Relaxed point defects in Rb2HgGeTe4 (I-42m)

Each is one defect in a periodic cell, named by the atoms that it adds and removes. Nearby atoms may have rearranged, and its site needn't be the most stable one. Unless it was free, the lattice is the bulk crystal's, which may come from another functional.

Te in place of one Hg atom (Ge6Hg5Rb12Te25, charge +2), loosely relaxed in r2SCAN+rVV10:
48
Lattice="-8.7305 8.7305 0 8.7305 8.7305 0 4.3653 4.3653 -10.9613" pbc="T T T"
Rb 8.596 13.121 -10.949
Rb 4.394 17.324 -10.944
Ge 0.181 17.639 -10.796
Te 1.487 7.317 -9.395
Te -1.411 10.222 -9.404
Te -3.209 14.244 -9.319
Te 7.349 10.239 -9.185
Te 1.507 16.076 -9.188
Te 5.785 14.51 -9.092
Te 2.896 11.622 -8.867
Te 11.431 11.46 -8.528
Hg -0.085 8.657 -7.373
Rb 4.427 8.678 -7.366
Ge 4.396 13.13 -7.354
Rb -0.044 13.162 -7.366
Rb 8.631 13.339 -7.278
Rb 4.592 17.372 -7.286
Ge 4.326 4.332 -7.223
Hg -0.171 17.287 -7.212
Te 5.853 11.666 -5.736
Te 2.935 14.585 -5.735
Te 2.987 5.891 -5.632
Te -2.846 11.714 -5.641
Te 1.472 10.206 -5.495
Te 10.169 10.186 -5.286
Te -1.43 7.31 -5.211
Te 7.244 7.247 -5.075
Rb 0.04 4.388 -3.664
Rb -4.322 8.793 -3.669
Ge 0.094 8.819 -3.732
Rb 4.339 8.893 -3.672
Hg -4.593 12.864 -3.703
Hg 4.278 13.013 -3.739
Rb 0.158 13.061 -3.678
Ge 0.06 17.497 -3.636
Te 1.508 7.354 -2.091
Te -1.372 10.23 -2.087
Te 7.292 10.243 -1.955
Te 1.564 15.986 -2.005
Te -2.922 5.81 -1.802
Te 2.927 11.654 -1.601
Te -2.737 14.719 -1.554
Te -5.667 11.785 -1.423
Ge -4.313 4.41 -0.067
Hg -0.122 8.597 -0.058
Te -0.503 16.904 -0.099
Rb 0.008 4.584 -0.014
Rb -4.148 8.737 -0.022

Te in place of one Hg atom (Ge6Hg5Rb12Te25, charge +1, atomic moments summing to 0.6 μB), loosely relaxed in r2SCAN+rVV10:
48
Lattice="-8.7305 8.7305 0 8.7305 8.7305 0 4.3653 4.3653 -10.9613" pbc="T T T"
Rb 8.706 13.138 -10.95
Rb 4.412 17.311 -10.936
Te 3.91 20.995 -10.917
Ge 0.212 17.628 -10.799
Te 1.491 7.336 -9.37
Te -1.399 10.211 -9.4
Te -3.209 14.167 -9.308
Te 7.357 10.24 -9.22
Te 1.511 16.049 -9.18
Te 5.799 14.507 -9.095
Te 2.899 11.605 -8.877
Te 11.3 11.443 -8.413
Hg -0.066 8.678 -7.363
Rb 4.474 8.666 -7.379
Ge 4.404 13.119 -7.355
Rb -0.073 13.164 -7.357
Rb 4.567 17.407 -7.296
Hg 8.609 8.609 -7.208
Ge -4.429 13.024 -7.246
Rb 8.613 13.374 -7.242
Te 5.844 11.681 -5.704
Te 2.955 14.586 -5.736
Te 2.988 5.879 -5.641
Te -2.859 11.703 -5.626
Te 1.497 10.216 -5.471
Te 10.165 10.21 -5.306
Te -1.423 7.32 -5.208
Te 7.237 7.245 -5.141
Hg 4.164 4.17 -3.7
Rb 0.06 4.423 -3.678
Rb -4.359 8.805 -3.679
Ge 0.101 8.828 -3.721
Rb 4.338 8.854 -3.689
Ge 8.69 8.852 -3.653
Hg 4.292 13.032 -3.713
Rb 0.147 13.087 -3.687
Te 1.498 7.353 -2.074
Te -1.38 10.232 -2.088
Te 7.214 10.332 -2.112
Te 1.527 16.08 -2.106
Te -2.907 5.836 -1.778
Te 2.933 11.642 -1.609
Te -2.69 14.696 -1.527
Te -5.648 11.792 -1.427
Ge -4.306 4.407 -0.067
Hg -0.129 8.604 -0.05
Rb 0.021 4.494 -0.033
Rb -4.205 8.746 -0.029

Rb in place of one Te atom (Ge6Hg6Rb13Te23, charge +1), loosely relaxed in r2SCAN+rVV10:
48
Lattice="-8.7305 8.7305 0 8.7305 8.7305 0 4.3653 4.3653 -10.9613" pbc="T T T"
Rb 8.616 13.065 -10.885
Rb 4.347 17.354 -10.879
Ge 0.105 17.562 -10.791
Rb -3.152 14.258 -10.228
Te 1.546 7.369 -9.416
Te -1.347 10.278 -9.413
Te 1.429 16.017 -9.155
Te 7.291 10.15 -9.148
Te 5.859 14.59 -9.016
Te 2.96 11.681 -8.844
Te 11.682 11.684 -8.605
Hg -0.041 8.68 -7.364
Ge 4.455 13.171 -7.318
Rb 8.764 13.239 -7.262
Rb 4.508 17.493 -7.269
Ge 4.631 4.67 -7.191
Rb 4.36 8.641 -7.244
Rb -0.064 13.092 -7.241
Hg -0.103 17.345 -7.12
Te 5.876 11.681 -5.716
Te 2.972 14.602 -5.718
Te 2.867 5.877 -5.519
Te -2.856 11.629 -5.545
Te 1.489 10.215 -5.435
Te 1.466 18.913 -5.301
Te -1.427 7.303 -5.242
Te 7.246 7.246 -5.032
Ge 0.078 8.803 -3.728
Hg -4.505 12.951 -3.724
Hg 4.234 12.953 -3.739
Rb 0.044 4.323 -3.65
Rb -4.392 8.79 -3.647
Rb 4.381 8.894 -3.613
Rb 0.164 13.099 -3.618
Ge 0.067 17.518 -3.555
Te 1.508 7.367 -2.075
Te -1.351 10.24 -2.077
Te -2.89 5.834 -1.908
Te 7.342 10.193 -1.881
Te 1.473 16.07 -1.875
Te -2.897 14.558 -1.659
Te 3.031 3.031 -1.467
Te 2.949 11.668 -1.546
Hg 7.675 7.675 -0.393
Ge -4.243 4.482 -0.105
Rb -0.028 4.786 -0.088
Rb -3.932 8.693 -0.095
Hg 0.006 8.722 -0.034

Rb in place of one Te atom (Ge6Hg6Rb13Te23, charge +3), loosely relaxed in r2SCAN+rVV10:
48
Lattice="-8.7305 8.7305 0 8.7305 8.7305 0 4.3653 4.3653 -10.9613" pbc="T T T"
Rb 8.608 13.094 -10.929
Rb 4.399 17.324 -10.927
Ge 0.075 17.53 -10.813
Rb 5.377 5.442 -9.427
Te 1.569 7.388 -9.414
Te -1.333 10.283 -9.429
Te 7.268 10.157 -9.194
Te 1.426 15.987 -9.197
Te 5.844 14.548 -9.115
Te 2.952 11.69 -8.88
Te 2.583 20.041 -8.819
Hg -0.063 8.661 -7.376
Ge 4.455 13.175 -7.365
Rb 8.639 13.328 -7.359
Rb 4.613 17.341 -7.36
Hg -0.256 17.195 -7.274
Rb 4.333 8.826 -7.233
Rb 0.077 13.081 -7.239
Ge -5.279 12.158 -6.488
Te 5.891 11.715 -5.743
Te 2.992 14.617 -5.749
Te 2.896 5.802 -5.646
Te -2.91 11.604 -5.638
Te 1.542 18.999 -5.618
Te 1.474 10.225 -5.465
Te -1.415 7.322 -5.241
Te -1.283 16.16 -4.929
Rb 0.057 4.375 -3.71
Rb -4.334 8.776 -3.696
Ge 0.096 8.821 -3.732
Hg 4.26 12.988 -3.75
Hg 4.377 4.376 -3.576
Rb 4.454 9.015 -3.597
Rb 0.298 13.171 -3.585
Ge 0.252 17.694 -3.4
Te 1.55 7.382 -2.12
Te -1.345 10.264 -2.112
Te -2.875 5.858 -1.922
Te 7.442 10.34 -1.766
Te 1.613 16.17 -1.739
Te -2.855 14.596 -1.607
Te 3.005 3.009 -1.518
Te 2.961 11.709 -1.54
Hg 7.81 7.825 -0.453
Ge -4.209 4.502 -0.123
Rb -0.014 4.808 -0.123
Rb -3.932 8.704 -0.119
Hg -0.045 8.686 -0.095

Rb in place of one Te atom (Ge6Hg6Rb13Te23, charge +2, atomic moments summing to 0.6 μB), relaxed in r2SCAN+rVV10:
48
Lattice="-8.7305 8.7305 0 8.7305 8.7305 0 4.3653 4.3653 -10.9613" pbc="T T T"
Rb 8.594 13.063 -10.907
Rb 4.348 17.333 -10.899
Ge 0.102 17.555 -10.783
Rb -3.152 14.297 -10.045
Te 1.554 7.373 -9.427
Te -1.348 10.285 -9.427
Te 7.296 10.145 -9.139
Te 5.866 14.597 -9.06
Te 1.422 16.013 -9.143
Te 2.977 11.706 -8.891
Te 11.537 11.537 -8.644
Hg -0.032 8.693 -7.393
Ge 4.463 13.185 -7.35
Rb 8.733 13.275 -7.278
Rb 4.538 17.451 -7.288
Rb 4.349 8.726 -7.246
Rb 0.004 13.093 -7.243
Ge 4.329 4.332 -7.083
Hg -0.103 17.34 -7.091
Te 5.88 11.701 -5.741
Te 2.985 14.603 -5.737
Te 2.89 5.896 -5.524
Te 1.505 10.216 -5.453
Te -2.83 11.623 -5.532
Te -1.411 7.308 -5.275
Te 1.475 18.923 -5.28
Te -1.463 15.986 -4.976
Ge 0.083 8.812 -3.762
Rb -0.017 4.322 -3.659
Rb -4.407 8.727 -3.653
Hg -4.492 12.958 -3.68
Hg 4.244 12.958 -3.748
Rb 4.413 8.967 -3.607
Rb 0.244 13.14 -3.604
Ge 0.087 17.543 -3.51
Te 1.519 7.367 -2.142
Te -1.354 10.252 -2.135
Te -2.883 5.838 -1.912
Te 7.367 10.22 -1.808
Te 1.492 16.101 -1.803
Te 2.961 11.674 -1.551
Te -2.893 14.559 -1.65
Te -5.709 11.748 -1.475
Hg 7.693 7.696 -0.418
Ge -4.235 4.49 -0.117
Rb -0.006 4.824 -0.105
Rb -3.904 8.721 -0.11
Hg 0.018 8.74 -0.076

Rb in place of one Hg atom (Ge6Hg5Rb13Te24, charge -1), loosely relaxed in r2SCAN+rVV10:
48
Lattice="-8.7305 8.7305 0 8.7305 8.7305 0 4.3653 4.3653 -10.9613" pbc="T T T"
Ge 0.028 8.756 -10.953
Hg 4.267 12.991 -10.922
Te 7.307 10.219 -9.377
Te 1.488 16.027 -9.379
Te 1.462 7.315 -9.284
Te -1.417 10.19 -9.287
Te 5.829 14.547 -9.068
Te 2.883 11.623 -8.86
Te -2.806 14.646 -8.707
Te 2.767 20.225 -8.468
Hg -0.112 8.616 -7.257
Rb 4.395 8.783 -7.276
Ge -4.338 13.116 -7.262
Rb 0.057 13.136 -7.269
Ge 4.393 13.151 -7.302
Rb 8.654 13.21 -7.26
Hg -0.098 17.352 -7.345
Rb 4.465 17.376 -7.257
Te 5.837 11.689 -5.658
Te 2.939 5.856 -5.635
Te -2.875 11.661 -5.629
Te 2.941 14.572 -5.607
Te 1.43 18.886 -5.463
Te 1.448 10.169 -5.362
Te 7.235 7.239 -5.312
Te -1.476 7.245 -5.13
Ge 8.74 8.74 -3.764
Rb 0.166 4.383 -3.703
Rb 4.321 8.725 -3.691
Rb -4.346 8.912 -3.702
Hg -4.44 13.018 -3.656
Rb -0.032 13.038 -3.694
Hg 4.262 12.957 -3.651
Ge 0.04 8.769 -3.63
Te 1.633 15.869 -2.467
Te 7.162 10.355 -2.426
Te 1.463 7.319 -1.977
Te -1.413 10.191 -1.976
Te -2.924 5.791 -1.704
Te -2.877 14.576 -1.719
Te 2.889 11.611 -1.52
Te -5.802 11.651 -1.546
Rb -0.09 17.342 -0.06
Rb -0.038 4.362 -0.001
Rb -4.375 8.69 -0.008
Rb 4.452 8.736 -0.001
Ge -4.3 13.157 -0.013
Rb 0.007 13.182 -0.006

Hg in place of one Te atom (Ge6Hg7Rb12Te23, charge +2), loosely relaxed in r2SCAN+rVV10:
48
Lattice="-8.7305 8.7305 0 8.7305 8.7305 0 4.3653 4.3653 -10.9613" pbc="T T T"
Rb 8.669 13.042 -10.904
Rb 4.402 17.193 -10.942
Ge 0.132 17.568 -10.817
Hg 4.326 5.596 -9.783
Te -1.344 10.235 -9.423
Te 1.543 7.357 -9.338
Te 7.355 10.174 -9.152
Te 1.493 16.083 -9.157
Te 5.855 14.506 -9.094
Te 2.938 11.663 -8.884
Te 11.407 11.421 -8.584
Ge 4.221 4.46 -7.389
Ge 4.451 13.134 -7.357
Rb -0.005 13.25 -7.351
Rb 4.485 8.656 -7.311
Hg -0.114 8.761 -7.335
Rb 8.679 13.306 -7.273
Rb 4.61 17.432 -7.295
Hg -0.062 17.375 -7.08
Te -2.854 11.859 -5.842
Te 5.875 11.658 -5.733
Te 3.002 14.583 -5.729
Te 2.909 5.907 -5.647
Te 1.519 10.238 -5.48
Te -1.388 7.315 -5.22
Te 1.532 18.935 -5.223
Te -1.36 16.089 -4.871
Hg -4.672 12.732 -3.833
Ge 0.124 8.84 -3.745
Hg 4.33 13.025 -3.727
Rb -0.019 4.348 -3.634
Rb -4.345 8.742 -3.635
Rb 4.444 8.978 -3.609
Rb 0.277 13.127 -3.635
Ge 0.228 17.564 -3.373
Te 1.529 7.351 -2.134
Te -1.37 10.248 -2.142
Te -2.855 5.868 -1.818
Te -2.88 14.519 -1.744
Te 1.574 16.056 -1.707
Te 3.026 11.658 -1.566
Te 7.55 10.213 -1.536
Te -5.712 11.745 -1.465
Hg -0.939 16.091 -0.345
Ge -4.211 4.457 -0.091
Rb 0.072 4.749 -0.051
Hg -0.07 8.655 -0.091
Rb -4.081 8.779 -0.032

Hg in place of one Te atom (Ge6Hg7Rb12Te23, charge +4), loosely relaxed in r2SCAN+rVV10:
48
Lattice="-8.7305 8.7305 0 8.7305 8.7305 0 4.3653 4.3653 -10.9613" pbc="T T T"
Rb 4.33 17.199 -10.928
Ge 0.13 17.568 -10.824
Te -1.366 10.33 -9.607
Te 1.492 7.351 -9.509
Hg -3.361 13.7 -9.516
Te 7.347 10.215 -9.187
Te 5.811 14.542 -9.102
Te 1.51 16.098 -9.145
Te 2.936 11.637 -8.882
Te 11.394 11.471 -8.5
Rb 4.501 8.677 -7.383
Rb -0.046 13.219 -7.364
Ge 4.419 13.155 -7.385
Rb 8.634 13.316 -7.29
Rb 4.635 17.45 -7.297
Ge 4.249 4.363 -7.176
Hg 0.38 8.271 -7.166
Hg -0.186 17.272 -7.242
Te 5.857 11.7 -5.763
Te 2.963 14.628 -5.794
Te 2.93 5.967 -5.606
Te -2.851 11.762 -5.628
Te 1.477 10.282 -5.547
Te 10.147 10.33 -5.404
Te -1.437 7.359 -5.215
Te 7.313 7.32 -4.973
Hg 3.992 4.016 -3.784
Ge 0.1 8.886 -3.756
Ge 8.55 9.198 -3.81
Hg 4.278 13.039 -3.804
Rb -0.027 4.42 -3.644
Rb -4.509 8.718 -3.607
Rb 4.392 9.011 -3.643
Rb 0.27 13.189 -3.61
Te 1.524 7.394 -2.175
Te -1.375 10.293 -2.174
Te -2.866 5.866 -1.905
Te -2.888 14.527 -1.735
Te 7.684 10.065 -1.589
Te 2.942 11.683 -1.639
Te 2.999 3.016 -1.456
Te 1.709 16.127 -0.672
Hg -1.241 16.201 -0.285
Ge -4.236 4.45 -0.235
Rb 0.061 4.723 -0.066
Hg -0.067 8.656 -0.101
Rb 4.16 8.73 -0.004
Rb -3.828 8.867 -0.043

Hg in place of one Te atom (Ge6Hg7Rb12Te23, charge +1, atomic moments summing to 0.6 μB), loosely relaxed in r2SCAN+rVV10:
48
Lattice="-8.7305 8.7305 0 8.7305 8.7305 0 4.3653 4.3653 -10.9613" pbc="T T T"
Rb 8.674 13.083 -10.912
Rb 4.365 17.354 -10.921
Ge 0.107 17.565 -10.876
Hg 5.533 5.666 -9.715
Te 1.543 7.333 -9.357
Te -1.377 10.245 -9.365
Te 7.327 10.196 -9.229
Te 1.463 16.044 -9.235
Te 5.813 14.515 -9.053
Te 2.897 11.65 -8.804
Te 2.799 20.251 -8.704
Hg -0.059 8.663 -7.341
Rb 4.49 8.656 -7.317
Ge 4.422 13.148 -7.301
Rb -0.098 13.235 -7.321
Rb 8.703 13.248 -7.278
Rb 4.516 17.414 -7.283
Ge -4.359 13.096 -7.236
Hg -0.093 17.356 -7.207
Te 5.861 11.677 -5.696
Te 2.951 14.586 -5.69
Te 2.939 5.869 -5.616
Te -2.863 11.651 -5.615
Te 1.478 10.214 -5.445
Te 1.472 18.922 -5.343
Te -1.415 7.314 -5.198
Te 7.284 7.287 -5.073
Ge 0.094 8.821 -3.687
Hg -4.527 12.91 -3.677
Hg 4.257 12.978 -3.692
Rb 0.052 4.349 -3.634
Rb -4.384 8.788 -3.64
Rb 4.385 8.881 -3.632
Rb 0.146 13.093 -3.633
Ge 0.09 17.546 -3.567
Te 1.504 7.345 -2.053
Te -1.383 10.238 -2.06
Te 7.375 10.216 -1.876
Te 1.497 16.072 -1.9
Te -2.913 5.826 -1.809
Te -2.854 14.584 -1.672
Te 2.974 2.997 -1.491
Te 2.954 11.65 -1.53
Hg -0.814 16.586 -0.321
Ge -4.264 4.438 -0.032
Rb -0.007 4.645 -0.04
Hg -0.12 8.616 -0.02
Rb -4.162 8.727 -0.032

Hg in place of one Te atom (Ge6Hg7Rb12Te23, charge +3, atomic moments summing to 0.6 μB), relaxed in r2SCAN+rVV10:
48
Lattice="-8.7305 8.7305 0 8.7305 8.7305 0 4.3653 4.3653 -10.9613" pbc="T T T"
Rb 8.532 13.068 -10.949
Rb 4.327 17.225 -10.942
Ge 8.842 8.841 -10.816
Hg 5.036 5.115 -9.844
Te -1.45 10.379 -9.653
Te 1.47 7.397 -9.489
Te 7.374 10.189 -9.119
Te 5.821 14.54 -9.112
Te 1.462 16.119 -9.108
Te 2.909 11.66 -8.883
Te 11.393 11.398 -8.537
Ge 4.299 4.348 -7.362
Rb 4.522 8.676 -7.365
Ge 4.421 13.161 -7.394
Rb -0.081 13.293 -7.353
Rb 8.681 13.291 -7.277
Rb 4.643 17.452 -7.286
Hg 0.253 8.391 -7.233
Hg -0.086 17.371 -7.05
Te 5.861 11.69 -5.787
Te 2.969 14.619 -5.787
Te 2.987 5.925 -5.724
Te -2.835 11.769 -5.73
Te 1.475 10.294 -5.538
Te -1.413 7.323 -5.223
Te 10.249 10.258 -5.183
Te -1.33 16.125 -4.808
Hg -4.751 12.704 -3.871
Ge 0.103 8.876 -3.766
Hg 4.298 13.033 -3.795
Rb -0.043 4.341 -3.634
Rb -4.412 8.692 -3.601
Rb 4.427 8.994 -3.644
Rb 0.272 13.19 -3.612
Ge 0.255 17.602 -3.316
Te 1.52 7.386 -2.172
Te -1.372 10.28 -2.167
Te -2.868 5.851 -1.887
Te -2.924 14.522 -1.754
Te 2.94 11.69 -1.634
Te 3.004 3.031 -1.489
Te 7.571 10.167 -1.455
Te 1.602 16.136 -1.086
Hg -1.265 16.186 -0.31
Ge -4.294 4.499 -0.195
Hg -0.078 8.65 -0.102
Rb -3.926 8.867 -0.05
Rb 0.076 4.739 -0.04

Hg in place of one Rb atom (Ge6Hg7Rb11Te24, charge +1), loosely relaxed in r2SCAN+rVV10:
48
Lattice="-8.7305 8.7305 0 8.7305 8.7305 0 4.3653 4.3653 -10.9613" pbc="T T T"
Rb 8.693 13.156 -10.957
Ge 8.837 8.904 -10.882
Hg 3.688 6.304 -10.618
Te -1.424 10.239 -9.469
Te 1.444 7.425 -9.266
Te 7.326 10.308 -9.311
Te 1.483 16.13 -9.251
Te -2.833 14.53 -9.097
Te 5.827 14.546 -9.033
Te 2.875 11.706 -8.87
Te 11.54 11.627 -8.661
Rb 4.49 8.778 -7.618
Hg 8.605 8.776 -7.28
Ge -4.25 13.169 -7.336
Ge 4.38 13.179 -7.331
Rb 0.008 13.251 -7.301
Rb 4.49 17.462 -7.292
Hg -0.428 9.021 -7.199
Rb 8.668 13.269 -7.189
Te 3.026 5.917 -5.747
Te -2.85 11.746 -5.653
Te 5.804 11.699 -5.708
Te 2.949 14.645 -5.69
Te 1.471 10.262 -5.48
Te 10.212 10.282 -5.324
Te -1.41 7.328 -5.158
Te 7.328 7.342 -5.166
Hg 3.902 4.001 -3.811
Rb 4.289 8.81 -3.826
Ge 0.124 8.859 -3.672
Hg 4.405 13.176 -3.694
Rb -4.363 8.792 -3.627
Rb 0.183 13.16 -3.648
Ge 0.116 17.554 -3.647
Rb 0.075 4.422 -3.369
Te 7.145 10.231 -2.206
Te -1.412 10.263 -2.105
Te 1.517 7.412 -2.022
Te 1.471 16.175 -1.895
Te 5.832 5.852 -1.789
Te -2.82 5.87 -1.701
Te 2.998 11.678 -1.64
Te 2.9 3.048 -1.401
Hg -0.917 16.184 -0.406
Ge -4.262 4.429 -0.099
Hg -0.119 8.624 -0.031
Rb -4.182 8.805 -0.014
Rb 0.04 12.886 -0.013

Hg in place of one Ge atom (Ge5Hg7Rb12Te24, charge -2), relaxed in r2SCAN+rVV10:
48
Lattice="-8.7305 8.7305 0 8.7305 8.7305 0 4.3653 4.3653 -10.9613" pbc="T T T"
Ge 0.039 8.764 -10.955
Hg 4.251 12.988 -10.928
Hg 4.31 21.757 -10.879
Te 1.469 7.307 -9.323
Te -1.411 10.194 -9.319
Te 7.296 10.203 -9.343
Te -2.776 14.675 -9.273
Te 1.469 16.03 -9.339
Te 11.542 11.542 -9.021
Te 5.826 14.54 -8.992
Te 2.884 11.602 -8.781
Hg 4.48 4.482 -7.307
Hg -0.1 8.612 -7.272
Rb 4.427 8.588 -7.306
Hg 8.583 8.583 -7.341
Ge 4.407 13.13 -7.295
Rb -0.146 13.163 -7.305
Rb 8.831 13.15 -7.298
Rb 4.409 17.545 -7.31
Te 5.846 11.669 -5.663
Te 2.939 14.572 -5.668
Te 2.811 5.966 -5.477
Te -2.763 11.553 -5.474
Te 1.452 10.175 -5.379
Te 1.424 18.877 -5.441
Te -1.485 7.245 -5.162
Te -1.493 15.959 -5.189
Hg 4.238 4.243 -3.749
Rb 0.111 4.331 -3.662
Rb -4.398 8.845 -3.658
Hg 4.25 12.976 -3.658
Rb 0.021 13.052 -3.652
Ge 0.027 17.486 -3.694
Ge 0.034 8.763 -3.639
Rb 4.32 8.766 -3.637
Te 7.312 10.198 -2.084
Te 1.471 16.039 -2.085
Te 1.461 7.322 -1.958
Te -1.413 10.193 -1.965
Te -2.921 14.524 -1.76
Te -2.926 5.797 -1.736
Te -5.819 11.634 -1.571
Te 2.895 11.616 -1.515
Rb -0.026 4.409 -0.018
Ge 4.404 4.404 -0.038
Rb -4.327 8.703 -0.019
Rb 4.467 8.685 -0.007
Rb -0.047 13.203 -0.004

Hg in place of one Ge atom (Ge5Hg7Rb12Te24, charge -1, atomic moments summing to 0.6 μB), relaxed in r2SCAN+rVV10:
48
Lattice="-8.7305 8.7305 0 8.7305 8.7305 0 4.3653 4.3653 -10.9613" pbc="T T T"
Ge 8.752 8.752 -10.936
Hg 4.252 12.997 -10.937
Te 1.467 7.305 -9.342
Te -1.405 10.2 -9.335
Te 7.296 10.192 -9.293
Te -2.759 14.646 -9.323
Te 1.485 16.045 -9.299
Te 11.568 11.632 -9.071
Te 5.807 14.545 -9.006
Te 2.899 11.593 -8.8
Hg -0.112 8.597 -7.296
Rb 4.406 8.581 -7.312
Rb -0.095 13.138 -7.302
Ge 4.402 13.126 -7.302
Rb 8.767 13.149 -7.299
Hg -4.136 13.304 -7.267
Hg -0.133 17.313 -7.294
Rb 4.412 17.564 -7.299
Te 5.828 11.654 -5.673
Te 2.946 14.576 -5.678
Te 2.81 5.888 -5.483
Te -2.781 11.57 -5.452
Te 1.449 10.149 -5.399
Te 10.157 10.16 -5.407
Te -1.498 7.246 -5.181
Te -1.496 15.952 -5.179
Rb 0.063 4.333 -3.655
Rb -4.396 8.83 -3.658
Ge 0.022 8.758 -3.662
Rb 4.311 8.768 -3.65
Ge 8.754 8.753 -3.691
Hg -4.499 12.955 -3.693
Rb 0.069 13.05 -3.65
Hg 4.249 12.978 -3.665
Te 7.295 10.196 -2.082
Te 1.472 16.041 -2.075
Te 1.447 7.317 -1.992
Te -1.41 10.194 -1.988
Te -2.919 5.79 -1.752
Te -2.937 14.521 -1.676
Te -5.819 11.621 -1.528
Te 2.893 11.616 -1.531
Ge -4.328 4.398 -0.011
Rb -0.037 4.441 -0.018
Rb -4.256 8.693 -0.02
Rb 4.378 8.706 -0.009
Hg 8.674 8.686 -0.006
Rb -0.023 13.172 -0.007

Ge in place of one Rb atom (Ge7Hg6Rb11Te24, charge +1), relaxed in r2SCAN+rVV10:
48
Lattice="-8.7305 8.7305 0 8.7305 8.7305 0 4.3653 4.3653 -10.9613" pbc="T T T"
Ge 4.473 7.459 -10.946
Rb 8.661 13.055 -10.946
Hg 4.21 21.12 -10.93
Ge 8.638 8.775 -10.847
Te 1.617 7.295 -9.471
Te -1.331 10.165 -9.444
Te 7.157 10.205 -9.268
Te 1.377 16.109 -9.216
Te 5.744 5.762 -9.126
Te 5.8 14.544 -9.099
Te 2.879 11.676 -8.888
Te 11.501 11.575 -8.73
Rb 4.381 8.755 -7.463
Hg -0.067 8.687 -7.379
Ge 4.373 13.184 -7.372
Ge 4.27 4.457 -7.283
Rb -0.045 13.223 -7.316
Rb 8.645 13.247 -7.286
Rb 4.531 17.461 -7.334
Hg 8.563 8.808 -7.205
Te 2.883 5.944 -5.653
Te 5.806 11.722 -5.749
Te -2.941 11.793 -5.678
Te 2.934 14.635 -5.723
Te 1.475 10.251 -5.513
Te -1.407 7.312 -5.254
Te 10.219 10.275 -5.325
Te 7.281 7.381 -5.032
Ge 0.105 8.834 -3.751
Hg 4.249 4.452 -3.65
Rb -4.331 8.814 -3.684
Rb 4.361 8.96 -3.697
Rb 0.122 13.106 -3.691
Hg 4.339 13.14 -3.71
Ge 0.161 17.565 -3.586
Rb 0.003 4.397 -3.515
Te 1.507 7.37 -2.112
Te -1.378 10.23 -2.124
Te 1.582 16.035 -1.982
Te -2.795 5.853 -1.789
Te 7.43 10.171 -1.781
Te 5.723 5.755 -1.638
Te 2.988 11.675 -1.611
Te 2.758 2.889 -1.43
Ge -4.193 4.42 -0.126
Hg -0.09 8.542 -0.072
Rb -4.172 8.754 -0.041
Rb -0.036 12.982 -0.01

Ge in place of one Rb atom (Ge7Hg6Rb11Te24, charge +2, atomic moments summing to 0.6 μB), relaxed in r2SCAN+rVV10:
48
Lattice="-8.7305 8.7305 0 8.7305 8.7305 0 4.3653 4.3653 -10.9613" pbc="T T T"
Ge 3.992 7.424 -10.943
Rb 8.743 13.035 -10.95
Te 1.677 7.262 -9.44
Te -1.374 10.147 -9.442
Te 7.19 10.203 -9.388
Te 5.592 5.873 -9.261
Te 1.391 16.103 -9.3
Te 5.802 14.449 -9.06
Te 11.51 11.576 -8.797
Te 2.83 11.723 -8.796
Ge 4.272 4.477 -7.37
Rb 4.435 8.821 -7.432
Rb -0.092 13.357 -7.35
Hg 8.537 8.806 -7.314
Ge 4.383 13.165 -7.252
Rb 8.682 13.178 -7.254
Rb 4.421 17.392 -7.332
Hg -0.414 9.058 -7.134
Te -2.926 11.777 -5.806
Te 2.898 5.907 -5.699
Te 5.82 11.705 -5.646
Te 2.924 14.61 -5.627
Te 1.477 10.237 -5.422
Te 10.201 10.235 -5.395
Te -1.407 7.29 -5.187
Te 7.265 7.379 -5.14
Hg 4.177 4.29 -3.711
Rb -4.315 8.83 -3.695
Ge 0.121 8.786 -3.655
Rb 4.311 8.832 -3.693
Rb 0.026 13.095 -3.689
Ge 0.118 17.555 -3.666
Hg 4.336 13.119 -3.631
Rb 0.033 4.37 -3.461
Te 1.551 16.043 -2.07
Te 1.492 7.348 -1.966
Te -1.392 10.173 -2.033
Te 7.266 10.085 -1.924
Te 5.768 5.774 -1.775
Te -2.784 5.782 -1.689
Te 2.96 11.645 -1.572
Te 2.821 2.949 -1.55
Ge -4.205 4.351 -0.067
Hg -0.207 16.734 -0.072
Ge 4.347 4.43 -0.011
Hg -0.174 8.503 -0.001
Rb -4.267 8.752 -0.042
Rb -0.043 12.968 -0.025

Ge in place of one Hg atom (Ge7Hg5Rb12Te24, charge +2), relaxed in r2SCAN+rVV10:
48
Lattice="-8.7305 8.7305 0 8.7305 8.7305 0 4.3653 4.3653 -10.9613" pbc="T T T"
Rb 4.309 17.335 -10.958
Ge 4.351 4.352 -10.917
Ge 0.052 17.507 -10.873
Te 1.482 7.312 -9.422
Te -1.415 10.212 -9.425
Te 5.767 5.767 -9.233
Te 7.329 10.189 -9.211
Te 1.459 16.058 -9.206
Te 5.81 14.536 -9.066
Te 2.982 20.44 -9.123
Te 2.924 11.647 -8.863
Hg -0.121 8.605 -7.374
Rb 4.395 8.693 -7.328
Ge -4.336 13.117 -7.295
Rb -0.031 13.126 -7.325
Ge 4.417 13.142 -7.342
Rb 8.712 13.178 -7.334
Rb 4.448 17.439 -7.334
Hg 8.582 8.581 -7.198
Te 2.938 5.823 -5.701
Te -2.909 11.656 -5.699
Te 5.853 11.668 -5.722
Te 2.941 14.584 -5.729
Te 1.439 10.162 -5.487
Te -1.468 7.261 -5.248
Te 1.409 18.868 -5.216
Te 7.249 7.249 -5.024
Ge 0.045 8.774 -3.745
Rb 4.338 8.88 -3.65
Hg 4.228 12.963 -3.728
Rb 0.146 13.06 -3.651
Rb -0.003 4.341 -3.643
Rb -4.386 8.732 -3.636
Hg -4.458 12.992 -3.626
Ge 0.021 17.474 -3.519
Te 1.473 7.32 -2.116
Te -1.409 10.207 -2.117
Te -2.94 5.792 -1.824
Te 7.35 10.154 -1.686
Te -2.921 14.528 -1.688
Te 1.426 16.075 -1.677
Te 2.892 11.627 -1.571
Te -5.809 11.648 -1.486
Ge -4.319 4.405 -0.089
Hg -0.08 8.646 -0.06
Rb -0.003 4.628 -0.015
Rb -4.105 8.727 -0.018
Rb 4.24 8.67 -0.006
